Relaxed structures from a DFT study of these cases:
- bis(ethylcyclopentadienyl)ruthenium adsorbed on a full inhibitor layer of acetic acid (bound by AcOH + OH* → C2H3O2* + H2O; 3.4 per nm²) on amorphous WO3 with 4.1 OH per nm² (a model of tungsten's native oxide)
- the reaction O-H* + Ru(EtCp)2 → O-Ru(EtCp)* + EtCpH (Ru(EtCp)2 = bis(ethylcyclopentadienyl)ruthenium) at a full inhibitor layer of acetic acid (bound by AcOH + OH* → C2H3O2* + H2O; 3.4 per nm²) on amorphous WO3 with 4.1 OH per nm² (a model of tungsten's native oxide)
- the reaction [C2H3O2]* + Ru(EtCp)2 → EtCp* + [C2H3O2]Ru(EtCp) (Ru(EtCp)2 = bis(ethylcyclopentadienyl)ruthenium) at a full inhibitor layer of acetic acid (bound by AcOH + OH* → C2H3O2* + H2O; 3.4 per nm²) on amorphous WO3 with 4.1 OH per nm² (a model of tungsten's native oxide)
- bis(ethylcyclopentadienyl)ruthenium adsorbed on a full inhibitor layer of acetic acid (bound by AcOH + OH* → C2H3O2* + H2O; 3.4 per nm²), less one molecule per cell, on amorphous WO3 with 4.1 OH per nm² (a model of tungsten's native oxide)
- the reaction O-H* + Ru(EtCp)2 → O-Ru(EtCp)* + EtCpH (Ru(EtCp)2 = bis(ethylcyclopentadienyl)ruthenium) at a full inhibitor layer of acetic acid (bound by AcOH + OH* → C2H3O2* + H2O; 3.4 per nm²), less one molecule per cell, on amorphous WO3 with 4.1 OH per nm² (a model of tungsten's native oxide)
- the reaction [C2H3O2]* + Ru(EtCp)2 → EtCp* + [C2H3O2]Ru(EtCp) (Ru(EtCp)2 = bis(ethylcyclopentadienyl)ruthenium) at a full inhibitor layer of acetic acid (bound by AcOH + OH* → C2H3O2* + H2O; 3.4 per nm²), less one molecule per cell, on amorphous WO3 with 4.1 OH per nm² (a model of tungsten's native oxide)

They can include metastable forms and reference structures, such as a clean host or a free molecule. Learned potentials proposed many of the starting structures, and made any amorphous part.

A slab (C22H32O79RuW24), relaxed in r2SCAN+rVV10 with the first 41 atoms held:
158
Lattice="13 0 0 -6.5 11.2583 0 0 0 32.5" pbc="T T F"
O 9.265 6.312 6
O 4.03 7.802 6.834
O 5.083 1.396 6.901
O 6.802 7.093 6.996
W 8.525 6.497 7.505
O 9.619 2.319 7.848
W 5.19 7.299 7.954
O -4.59 11.031 8.09
O 8.461 4.839 8.161
O -3.351 7.589 8.39
W 5.209 1.922 8.495
O -0.436 8.037 8.541
O 4.078 3.421 8.591
O 6.772 2.964 8.651
O 0 2.267 8.779
O 4.562 5.848 8.786
O 1.914 5.646 9.039
W 8.707 3.062 9.056
O 5.324 8.605 9.173
O 6.236 0.538 9.312
O -2.498 9.727 9.434
O 3.776 1.086 9.534
O 7.17 6.813 9.628
W -1.751 8.041 9.59
W 3.143 4.679 9.686
W -3.952 10.958 9.659
O -5.116 9.355 10.006
O -2.032 6.262 10.066
O 8.383 1.628 10.191
O 9.856 3.882 10.182
O 2.038 3.284 10.321
W 0.402 2.379 10.408
O 1.269 0.734 10.642
W 6.707 8.163 10.662
O -0.513 4.042 10.75
W 7.045 0.512 11.014
O 11.819 1.503 11.228
O 2.555 7.682 11.188
O 1.342 10.29 11.179
O 3.686 5.254 11.291
O -0.996 8.367 11.286
O 5.703 9.826 11.326
W -1.928 4.952 11.43
O 5.271 7.304 11.64
O 5.376 0.174 11.752
O -3.493 10.378 11.785
O 9.267 5.731 12.002
O 7.782 7.885 12.176
W 5.12 11.233 12.216
W 3.578 7.027 12.371
O 7.238 1.664 12.524
O -1.001 6.104 12.453
O 3.23 1.675 12.581
O 3.465 10.977 12.682
O 10.613 3.74 12.789
W 3.878 0.151 12.943
O 0.59 2.749 12.887
W -0.729 8.144 13.16
O 0.994 8.668 13.265
W 8.748 6.783 13.354
O 2.295 6.016 13.495
O -2.699 7.67 13.45
O 3.586 8.422 13.578
O -1.36 9.683 13.652
O 6.074 11.232 13.696
O 7.195 5.902 13.929
O 4.605 5.782 13.979
O 5.283 0.927 14.249
W 6.817 1.843 14.36
O 8.677 2.813 14.422
O 6.14 3.455 14.361
W 2.344 9.725 14.415
O 1.402 11.232 14.377
O 2.653 3.427 14.499
O -3.732 10.899 14.521
W 0.732 3.156 14.576
O 9.634 5.414 14.589
W 10.194 3.686 14.65
O 10.933 1.789 14.815
O -0.858 4.044 14.804
O 8.203 8.163 14.84
O -0.493 7.228 14.87
W 3.069 5.187 15.004
O 3.902 10.435 15.347
W 6.084 5.455 15.388
O 0.449 1.691 15.541
W -4.706 9.779 15.578
W 11.716 0.422 15.707
O 1.265 4.742 15.771
O 1.701 8.936 15.764
O 4.482 4.598 16.075
H -1.279 9.357 16.084
O 6.642 10.366 16.075
O 7.111 1.692 16.231
H 0.593 5.436 16.191
O 2.918 6.666 16.19
O 5.947 6.97 16.151
C -0.555 7.332 16.176
O 7.33 4.662 16.442
O 10.192 3.712 16.602
H 4.177 2.233 16.769
C -1.116 8.553 16.795
O -0.169 6.394 16.878
O -3.87 9.586 17.044
H 8.098 4.992 17.053
O 11.386 0.835 17.327
C 7.476 0.925 17.288
H -2.059 8.283 17.274
H 4.185 8.572 17.311
O 0.72 11.012 17.337
C 3.062 6.775 17.549
H -0.431 8.899 17.566
C 10.141 4.426 17.708
C 4.472 1.98 17.776
O 9.248 5.25 17.897
H -2.43 11.04 17.893
H 9.279 1.692 18.047
C 3.443 8.15 17.987
H 2.56 8.793 17.952
H 1.301 3.836 18.173
H 0.581 1.233 18.327
C 8.223 1.69 18.331
O 2.891 5.827 18.266
C 4.413 0.685 18.371
H 7.866 2.716 18.389
H -0.909 4.71 18.41
H 5.136 3.945 18.615
H -1.53 3.088 18.693
C -1.796 4.144 18.703
C 4.996 2.884 18.75
C 1.356 3.204 19.045
H 3.823 8.102 19.004
C 0.999 1.823 19.125
H 6.556 10.374 19.241
H 8.122 1.187 19.29
H -4.703 10.117 19.337
Ru 3.133 2.057 19.489
C 4.902 0.77 19.711
H -2.104 4.474 19.692
C 5.258 2.14 19.944
C -5.618 10.172 19.928
C 1.853 3.606 20.32
H 7.204 9.194 20.379
H -2.206 10.131 20.417
H -0.474 10.38 20.414
C 1.277 1.358 20.45
H 2.22 4.59 20.566
C -1.43 10.87 20.641
H 5.658 2.544 20.861
C -5.511 11.252 20.996
C 1.81 2.467 21.182
H 0.051 0.041 21.564
H -4.734 10.989 21.719
C -1.475 11.241 22.118
H 2.118 2.444 22.216
H 4.09 0.495 22.356
H 5.846 0.651 22.386
H -1.396 10.354 22.746

A slab (C22H32O79RuW24), relaxed in r2SCAN+rVV10 with the first 41 atoms held:
158
Lattice="13 0 0 -6.5 11.2583 0 0 0 32.5" pbc="T T F"
O 9.265 6.312 6
O 4.03 7.802 6.834
O 5.083 1.396 6.901
O 6.802 7.093 6.996
W 8.525 6.497 7.505
O 9.619 2.319 7.848
W 5.19 7.299 7.954
O -4.59 11.031 8.09
O 8.461 4.839 8.161
O -3.351 7.589 8.39
W 5.209 1.922 8.495
O -0.436 8.037 8.541
O 4.078 3.421 8.591
O 6.772 2.964 8.651
O 0 2.267 8.779
O 4.562 5.848 8.786
O 1.914 5.646 9.039
W 8.707 3.062 9.056
O 5.324 8.605 9.173
O 6.236 0.538 9.312
O -2.498 9.727 9.434
O 3.776 1.086 9.534
O 7.17 6.813 9.628
W -1.751 8.041 9.59
W 3.143 4.679 9.686
W -3.952 10.958 9.659
O -5.116 9.355 10.006
O -2.032 6.262 10.066
O 8.383 1.628 10.191
O 9.856 3.882 10.182
O 2.038 3.284 10.321
W 0.402 2.379 10.408
O 1.269 0.734 10.642
W 6.707 8.163 10.662
O -0.513 4.042 10.75
W 7.045 0.512 11.014
O 11.819 1.503 11.228
O 2.555 7.682 11.188
O 1.342 10.29 11.179
O 3.686 5.254 11.291
O -0.996 8.367 11.286
O 5.699 9.826 11.317
W -1.928 4.952 11.43
O 5.272 7.302 11.638
O 5.375 0.174 11.75
O -3.493 10.377 11.784
O 9.267 5.738 12.006
O 7.78 7.889 12.181
W 5.121 11.23 12.213
W 3.579 7.026 12.369
O 7.239 1.661 12.526
O -1.001 6.104 12.453
O 3.23 1.677 12.572
O 3.466 10.974 12.68
O 10.607 3.738 12.782
W 3.876 0.153 12.94
O 0.596 2.746 12.872
W -0.728 8.146 13.16
O 0.995 8.67 13.261
W 8.747 6.788 13.359
O 2.301 6.011 13.495
O -2.698 7.67 13.455
O 3.587 8.419 13.577
O -1.36 9.685 13.652
O 6.081 11.216 13.689
O 7.197 5.91 13.942
O 4.611 5.778 13.988
O 5.279 0.93 14.245
W 6.815 1.842 14.36
O 8.678 2.804 14.427
O 6.147 3.458 14.36
W 2.344 9.723 14.413
O 1.4 11.23 14.381
O 2.655 3.425 14.492
O -3.731 10.906 14.519
W 0.733 3.156 14.561
W 10.195 3.679 14.645
O 9.634 5.406 14.588
O 10.94 1.78 14.783
O -0.858 4.042 14.788
O -0.491 7.232 14.867
O 8.216 8.169 14.858
W 3.075 5.179 15.003
O 3.905 10.426 15.338
W 6.087 5.454 15.399
O 0.448 1.691 15.526
W -4.698 9.791 15.589
W 11.713 0.42 15.694
O 1.262 4.742 15.757
O 1.708 8.925 15.761
O 4.486 4.586 16.083
H -1.322 9.341 16.079
O 6.647 10.378 16.084
O 7.093 1.697 16.236
H 0.588 5.431 16.181
O 2.923 6.658 16.189
O 5.947 6.967 16.163
C -0.563 7.328 16.174
O 7.342 4.664 16.449
O 10.208 3.687 16.593
C -1.113 8.552 16.796
O -0.186 6.383 16.87
H 4.105 0.53 17.08
H 8.118 4.972 17.06
O -3.85 9.624 17.051
O 11.358 0.847 17.305
C 7.486 0.933 17.286
H -2.023 8.281 17.331
O 0.788 11.008 17.316
H 4.239 8.488 17.354
H -0.392 8.928 17.52
C 2.992 6.767 17.552
H 4.96 2.996 17.713
C 10.178 4.392 17.707
O 9.28 5.204 17.918
H 1.543 3.654 17.996
C 3.454 8.111 18.007
H 2.615 8.809 17.961
C 4.406 0.858 18.064
H 0.659 1.088 18.074
H 9.255 1.685 18.133
H -0.817 4.571 18.306
O 2.702 5.84 18.26
C 8.183 1.716 18.351
C 4.881 2.165 18.397
H 7.849 2.752 18.365
H -1.548 3.031 18.723
C -1.734 4.105 18.674
C 0.998 1.67 18.914
C 1.459 3.023 18.867
H 6.195 4.691 18.908
H 3.807 8.03 19.033
H 6.272 10.317 18.969
H -5.034 9.896 19.224
C 4.426 0.065 19.253
H 8.012 1.237 19.313
H -2.383 10.292 19.329
Ru 3.077 1.754 19.525
H -1.971 4.518 19.65
H 4.601 4.903 19.627
C 7.011 10.049 19.728
C 5.196 2.195 19.796
C 5.646 4.685 19.853
C 1.831 3.405 20.194
H 6.702 9.101 20.172
C 4.911 0.888 20.318
C 1.084 1.201 20.265
H 2.229 4.368 20.477
H 6.047 5.491 20.469
C 5.784 3.342 20.559
H 6.848 3.135 20.737
C -5.874 11.134 20.79
C 1.608 2.282 21.049
H 12.649 0.019 21.269
H 5.036 0.586 21.348
H 5.318 3.385 21.548
H -5.194 10.814 21.585
H 1.802 2.243 22.112

A slab (C22H32O79RuW24), relaxed in r2SCAN+rVV10 with the first 41 atoms held:
158
Lattice="13 0 0 -6.5 11.2583 0 0 0 32.5" pbc="T T F"
O 9.265 6.312 6
O 4.03 7.802 6.834
O 5.083 1.396 6.901
O 6.802 7.093 6.996
W 8.525 6.497 7.505
O 9.619 2.319 7.848
W 5.19 7.299 7.954
O -4.59 11.031 8.09
O 8.461 4.839 8.161
O -3.351 7.589 8.39
W 5.209 1.922 8.495
O -0.436 8.037 8.541
O 4.078 3.421 8.591
O 6.772 2.964 8.651
O 0 2.267 8.779
O 4.562 5.848 8.786
O 1.914 5.646 9.039
W 8.707 3.062 9.056
O 5.324 8.605 9.173
O 6.236 0.538 9.312
O -2.498 9.727 9.434
O 3.776 1.086 9.534
O 7.17 6.813 9.628
W -1.751 8.041 9.59
W 3.143 4.679 9.686
W -3.952 10.958 9.659
O -5.116 9.355 10.006
O -2.032 6.262 10.066
O 8.383 1.628 10.191
O 9.856 3.882 10.182
O 2.038 3.284 10.321
W 0.402 2.379 10.408
O 1.269 0.734 10.642
W 6.707 8.163 10.662
O -0.513 4.042 10.75
W 7.045 0.512 11.014
O 11.819 1.503 11.228
O 2.555 7.682 11.188
O 1.342 10.29 11.179
O 3.686 5.254 11.291
O -0.996 8.367 11.286
O 5.701 9.825 11.32
W -1.927 4.952 11.429
O 5.271 7.302 11.638
O 5.375 0.175 11.751
O -3.493 10.375 11.786
O 9.266 5.736 12.007
O 7.778 7.89 12.185
W 5.12 11.231 12.212
W 3.579 7.025 12.368
O 7.237 1.665 12.526
O -1 6.104 12.452
O 3.228 1.674 12.577
O 3.464 10.974 12.679
O 10.609 3.74 12.787
W 3.877 0.151 12.941
O 0.589 2.749 12.884
W -0.727 8.144 13.157
O 0.998 8.67 13.258
W 8.749 6.789 13.359
O -2.696 7.671 13.449
O 2.3 6.012 13.498
O 3.588 8.418 13.576
O -1.356 9.683 13.651
O 6.078 11.226 13.69
O 7.197 5.91 13.943
O 4.61 5.778 13.988
O 5.28 0.928 14.248
W 6.816 1.842 14.36
O 8.677 2.806 14.425
O 6.145 3.457 14.363
W 2.341 9.722 14.408
O 1.401 11.232 14.377
O 2.651 3.427 14.495
O -3.73 10.901 14.523
W 0.73 3.156 14.572
W 10.193 3.682 14.646
O 9.635 5.41 14.59
O 10.937 1.783 14.794
O -0.859 4.044 14.802
O -0.485 7.225 14.863
O 8.23 8.161 14.873
W 3.072 5.182 15.005
O 3.904 10.428 15.336
W 6.086 5.454 15.396
O 0.449 1.688 15.535
W -4.697 9.788 15.594
W 11.712 0.418 15.694
O 1.265 4.74 15.772
O 1.706 8.929 15.759
H -1.418 9.3 16.05
O 4.482 4.59 16.084
O 6.642 10.367 16.072
O 7.098 1.69 16.237
H 0.592 5.431 16.19
O 2.922 6.664 16.188
O 5.948 6.966 16.165
C -0.574 7.324 16.169
O 7.331 4.655 16.452
O 10.193 3.693 16.597
C -1.144 8.544 16.78
O -0.192 6.386 16.873
H 4.076 0.593 17.055
H 8.099 4.966 17.068
O -3.858 9.64 17.064
O 11.368 0.838 17.31
C 7.482 0.92 17.284
H 4.213 8.533 17.312
O 0.761 10.999 17.318
H -2.013 8.257 17.372
C 3.013 6.782 17.548
H -0.4 8.973 17.45
H 4.957 3.041 17.717
C 10.162 4.394 17.712
O 9.26 5.2 17.931
C 4.389 0.904 18.04
C 3.457 8.138 17.989
H 2.6 8.815 17.966
H 0.607 1.205 18.131
H 9.27 1.66 18.106
H 1.539 3.75 18.098
C 8.203 1.689 18.344
H -0.828 4.567 18.295
O 2.753 5.856 18.267
C 4.88 2.199 18.388
H 7.872 2.726 18.372
H -1.567 3.037 18.731
C -1.745 4.111 18.674
H 6.214 4.713 18.925
C 0.986 1.753 18.977
C 1.467 3.098 18.954
H 3.839 8.068 19.004
H 6.245 10.405 18.988
C 4.425 0.091 19.213
H -5.058 9.972 19.206
H 8.048 1.201 19.304
H -2.386 10.318 19.273
Ru 3.087 1.787 19.546
H -1.974 4.533 19.648
H 4.635 4.917 19.677
C 6.995 10.117 19.728
C 5.219 2.202 19.781
C 5.683 4.689 19.879
H 6.69 9.16 20.156
C 4.934 0.889 20.283
C 1.094 1.251 20.312
C 1.875 3.441 20.28
H 6.099 5.479 20.505
C 5.828 3.331 20.555
H 2.286 4.392 20.581
H 6.893 3.114 20.709
C -5.869 11.177 20.813
C 1.653 2.301 21.112
H 12.66 0.059 21.306
H 5.083 0.564 21.302
H 5.381 3.355 21.553
H -5.183 10.834 21.594
H 1.861 2.235 22.169

A slab (C8H14O79W24), relaxed in r2SCAN+rVV10 with the first 41 atoms held:
125
Lattice="13 0 0 -6.5 11.2583 0 0 0 27.5" pbc="T T F"
O 9.265 6.312 6
O 4.03 7.802 6.834
O 5.083 1.396 6.901
O 6.802 7.093 6.995
W 8.525 6.497 7.505
O 9.619 2.319 7.848
W 5.19 7.299 7.954
O -4.59 11.031 8.09
O 8.461 4.839 8.161
O -3.351 7.589 8.39
W 5.209 1.922 8.495
O -0.436 8.037 8.541
O 4.078 3.421 8.591
O 6.772 2.964 8.651
O 0 2.267 8.779
O 4.562 5.848 8.786
O 1.914 5.646 9.039
W 8.707 3.062 9.056
O 5.324 8.605 9.173
O 6.236 0.538 9.312
O -2.498 9.727 9.434
O 3.776 1.086 9.534
O 7.17 6.813 9.628
W -1.751 8.041 9.59
W 3.143 4.679 9.686
W -3.952 10.958 9.659
O -5.116 9.355 10.006
O -2.032 6.262 10.066
O 8.383 1.628 10.191
O 9.856 3.882 10.182
O 2.038 3.284 10.321
W 0.402 2.379 10.407
O 1.269 0.734 10.642
W 6.707 8.163 10.662
O -0.513 4.042 10.75
W 7.045 0.512 11.014
O 11.819 1.503 11.228
O 2.555 7.682 11.188
O 1.342 10.29 11.179
O 3.686 5.254 11.291
O -0.996 8.367 11.286
O 5.7 9.826 11.311
W -1.933 4.949 11.435
O 5.273 7.309 11.643
O 5.381 0.164 11.747
O -3.487 10.377 11.769
O 9.264 5.745 12.024
O 7.784 7.898 12.191
W 5.116 11.227 12.21
O -1.003 6.101 12.445
W 3.575 7.039 12.381
O 3.227 1.686 12.52
O 7.233 1.69 12.497
O 3.463 10.969 12.68
O 10.602 3.735 12.778
W 3.865 0.17 12.927
O 0.594 2.744 12.862
W -0.73 8.154 13.161
O 0.994 8.683 13.274
W 8.75 6.802 13.376
O 2.308 6.002 13.48
O -2.68 7.663 13.469
O 3.564 8.424 13.593
O -1.363 9.687 13.662
O 6.077 11.216 13.681
O 4.618 5.807 14.004
O 7.203 5.953 13.985
O 5.268 0.972 14.197
W 6.8 1.884 14.329
O 8.665 2.806 14.425
O 6.15 3.501 14.351
W 2.317 9.742 14.429
O 1.388 11.252 14.35
O 2.66 3.417 14.462
O -3.76 10.95 14.482
W 0.735 3.147 14.554
W 10.192 3.669 14.65
O 9.642 5.402 14.598
O 10.939 1.778 14.759
O -0.859 4.032 14.787
O -0.426 7.173 14.83
O -4.721 8.192 14.911
W 3.076 5.167 14.995
O 3.882 10.446 15.35
W 6.077 5.478 15.432
O 0.451 1.68 15.516
W -4.706 9.846 15.588
W 11.706 0.427 15.697
O 1.272 4.715 15.743
O 1.658 9.012 15.808
O 4.482 4.584 16.08
C -0.728 7.15 16.105
O 6.607 10.359 16.052
O 7.041 1.651 16.211
H 0.601 5.409 16.186
O 2.88 6.639 16.185
O 5.917 6.983 16.204
H -1.576 9.104 16.151
H -2.69 7.738 16.394
O 7.338 4.686 16.471
O 10.189 3.641 16.585
C -1.696 8.133 16.622
O -0.237 6.286 16.836
O -0.407 11.025 16.968
C 6.894 0.647 17.118
H 8.107 4.94 17.099
O -3.886 9.791 17.069
O 11.366 0.878 17.302
H 4.046 8.486 17.473
C 2.92 6.672 17.561
C 10.21 4.334 17.711
H -1.609 8.23 17.699
H 8.856 0.715 17.918
O 9.32 5.135 17.968
H -0.718 4.142 18.107
C 3.279 8.021 18.09
H 2.39 8.653 18.051
O 2.685 5.693 18.21
C 7.827 0.812 18.273
C -1.666 4.011 18.628
H 7.725 1.818 18.685
H 11.262 2.955 18.896
H 7.621 0.065 19.034
H 3.611 7.918 19.12
H -1.702 4.642 19.51

A slab (C8H14O79W24), relaxed in r2SCAN+rVV10 with the first 41 atoms held:
125
Lattice="13 0 0 -6.5 11.2583 0 0 0 27.5" pbc="T T F"
O 9.265 6.312 6
O 4.03 7.802 6.834
O 5.083 1.396 6.901
O 6.802 7.093 6.995
W 8.525 6.497 7.505
O 9.619 2.319 7.848
W 5.19 7.299 7.954
O -4.59 11.031 8.09
O 8.461 4.839 8.161
O -3.351 7.589 8.39
W 5.209 1.922 8.495
O -0.436 8.037 8.541
O 4.078 3.421 8.591
O 6.772 2.964 8.651
O 0 2.267 8.779
O 4.562 5.848 8.786
O 1.914 5.646 9.039
W 8.707 3.062 9.056
O 5.324 8.605 9.173
O 6.236 0.538 9.312
O -2.498 9.727 9.434
O 3.776 1.086 9.534
O 7.17 6.813 9.628
W -1.751 8.041 9.59
W 3.143 4.679 9.686
W -3.952 10.958 9.659
O -5.116 9.355 10.006
O -2.032 6.262 10.066
O 8.383 1.628 10.191
O 9.856 3.882 10.182
O 2.038 3.284 10.321
W 0.402 2.379 10.407
O 1.269 0.734 10.642
W 6.707 8.163 10.662
O -0.513 4.042 10.75
W 7.045 0.512 11.014
O 11.819 1.503 11.228
O 2.555 7.682 11.188
O 1.342 10.29 11.179
O 3.686 5.254 11.291
O -0.996 8.367 11.286
O 5.699 9.825 11.311
W -1.933 4.949 11.436
O 5.273 7.308 11.643
O 5.381 0.164 11.747
O -3.487 10.377 11.769
O 9.265 5.745 12.024
O 7.784 7.898 12.192
W 5.114 11.227 12.21
O -1.003 6.102 12.445
W 3.575 7.038 12.381
O 3.227 1.686 12.522
O 7.234 1.687 12.5
O 3.462 10.97 12.68
O 10.603 3.736 12.78
W 3.866 0.17 12.927
O 0.594 2.745 12.862
W -0.729 8.155 13.16
O 0.995 8.685 13.272
W 8.75 6.803 13.376
O 2.308 6.003 13.48
O -2.679 7.664 13.468
O 3.565 8.425 13.592
O -1.363 9.687 13.662
O 6.076 11.217 13.681
O 4.618 5.806 14.003
O 7.204 5.952 13.984
O 5.268 0.969 14.199
W 6.8 1.882 14.331
O 6.15 3.499 14.347
O 8.666 2.808 14.425
W 2.319 9.741 14.43
O 1.39 11.252 14.357
O 2.66 3.417 14.461
O -3.759 10.948 14.483
W 0.735 3.147 14.553
O 9.643 5.403 14.599
W 10.192 3.671 14.651
O 10.939 1.778 14.763
O -0.859 4.032 14.788
O -0.427 7.174 14.829
O -4.718 8.189 14.913
W 3.076 5.167 14.995
W 6.078 5.476 15.43
O 3.883 10.445 15.351
O 0.452 1.68 15.515
W -4.704 9.844 15.589
W 11.707 0.426 15.697
O 1.273 4.716 15.742
O 1.66 9.005 15.805
O 6.609 10.357 16.05
O 4.482 4.582 16.079
C -0.716 7.16 16.108
H -1.552 9.121 16.149
O 7.041 1.662 16.213
H 0.604 5.411 16.186
O 2.882 6.638 16.187
O 5.917 6.981 16.202
H -2.67 7.762 16.416
O 7.335 4.682 16.47
O 10.19 3.642 16.588
C -1.672 8.153 16.628
O -0.226 6.295 16.838
O -0.339 11.019 17.006
C 6.933 0.669 17.137
H 8.102 4.927 17.107
O -3.885 9.79 17.07
O 11.37 0.875 17.303
H 4.074 8.469 17.48
C 2.923 6.673 17.563
C 10.199 4.319 17.723
H -1.57 8.259 17.704
H 8.896 0.83 17.924
O 9.3 5.11 17.986
H 2.411 8.665 18.028
H -0.733 4.238 18.148
C 3.29 8.021 18.088
O 2.681 5.696 18.213
C 7.865 0.887 18.284
C -1.677 4 18.639
H 7.721 1.892 18.684
H -1.677 2.924 18.827
H 7.696 0.141 19.055
H 3.603 7.921 19.124
H -1.767 4.563 19.563

A slab (C8H14O79W24), relaxed in r2SCAN+rVV10 with the first 41 atoms held:
125
Lattice="13 0 0 -6.5 11.2583 0 0 0 27.5" pbc="T T F"
O 9.265 6.312 6
O 4.03 7.802 6.834
O 5.083 1.396 6.901
O 6.802 7.093 6.995
W 8.525 6.497 7.505
O 9.619 2.319 7.848
W 5.19 7.299 7.954
O -4.59 11.031 8.09
O 8.461 4.839 8.161
O -3.351 7.589 8.39
W 5.209 1.922 8.495
O -0.436 8.037 8.541
O 4.078 3.421 8.591
O 6.772 2.964 8.651
O 0 2.267 8.779
O 4.562 5.848 8.786
O 1.914 5.646 9.039
W 8.707 3.062 9.056
O 5.324 8.605 9.173
O 6.236 0.538 9.312
O -2.498 9.727 9.434
O 3.776 1.086 9.534
O 7.17 6.813 9.628
W -1.751 8.041 9.59
W 3.143 4.679 9.686
W -3.952 10.958 9.659
O -5.116 9.355 10.006
O -2.032 6.262 10.066
O 8.383 1.628 10.191
O 9.856 3.882 10.182
O 2.038 3.284 10.321
W 0.402 2.379 10.407
O 1.269 0.734 10.642
W 6.707 8.163 10.662
O -0.513 4.042 10.75
W 7.045 0.512 11.014
O 11.819 1.503 11.228
O 2.555 7.682 11.188
O 1.342 10.29 11.179
O 3.686 5.254 11.291
O -0.996 8.367 11.286
O 5.699 9.825 11.31
W -1.933 4.949 11.435
O 5.273 7.308 11.642
O 5.382 0.163 11.747
O -3.487 10.375 11.769
O 9.264 5.747 12.023
O 7.783 7.9 12.194
W 5.114 11.227 12.208
O -1.003 6.101 12.444
W 3.575 7.039 12.381
O 3.229 1.683 12.523
O 7.232 1.69 12.498
O 3.461 10.97 12.677
O 10.599 3.736 12.778
W 3.866 0.166 12.927
O 0.595 2.739 12.855
W -0.728 8.153 13.16
O 0.995 8.684 13.271
W 8.751 6.804 13.376
O 2.306 6.005 13.478
O -2.679 7.665 13.467
O 3.566 8.427 13.591
O -1.361 9.687 13.662
O 6.073 11.216 13.681
O 4.616 5.807 14.002
O 7.202 5.954 13.984
O 5.27 0.968 14.201
W 6.799 1.882 14.329
O 6.146 3.498 14.345
O 1.391 11.255 14.349
O 8.665 2.812 14.424
W 2.318 9.743 14.426
W 0.735 3.145 14.547
O 2.657 3.42 14.453
O -3.76 10.947 14.481
O 9.643 5.405 14.597
W 10.193 3.672 14.651
O 10.937 1.78 14.763
O -0.857 4.033 14.778
O -0.424 7.173 14.829
O -4.714 8.188 14.92
W 3.072 5.169 14.994
O 3.882 10.447 15.349
W 6.075 5.476 15.427
O 0.452 1.679 15.51
W -4.702 9.845 15.591
W 11.707 0.427 15.695
O 1.273 4.709 15.746
O 1.655 9.012 15.803
O 6.61 10.358 16.049
O 4.475 4.585 16.076
C -0.726 7.151 16.105
O 7.051 1.66 16.212
H 0.601 5.4 16.186
O 2.873 6.644 16.181
O 5.916 6.98 16.204
H -1.557 9.113 16.151
H -2.684 7.757 16.382
O 7.327 4.674 16.465
O 10.196 3.649 16.586
C -1.689 8.141 16.619
O -0.242 6.283 16.835
O -0.361 11.028 16.999
C 6.924 0.666 17.134
H 8.089 4.912 17.112
O -3.88 9.8 17.071
O 11.372 0.876 17.301
H 4.013 8.516 17.459
C 2.918 6.683 17.557
C 10.178 4.297 17.737
H -1.608 8.235 17.698
H 8.886 0.804 17.933
O 9.271 5.078 18.003
H 2.357 8.656 18.042
C 3.257 8.04 18.08
H -0.764 4.248 18.213
O 2.699 5.704 18.211
C 7.853 0.868 18.287
H 7.718 1.871 18.694
C -1.714 3.963 18.668
H 11.309 2.882 18.808
H 7.672 0.118 19.053
H 3.594 7.945 19.109
H -1.842 4.483 19.613
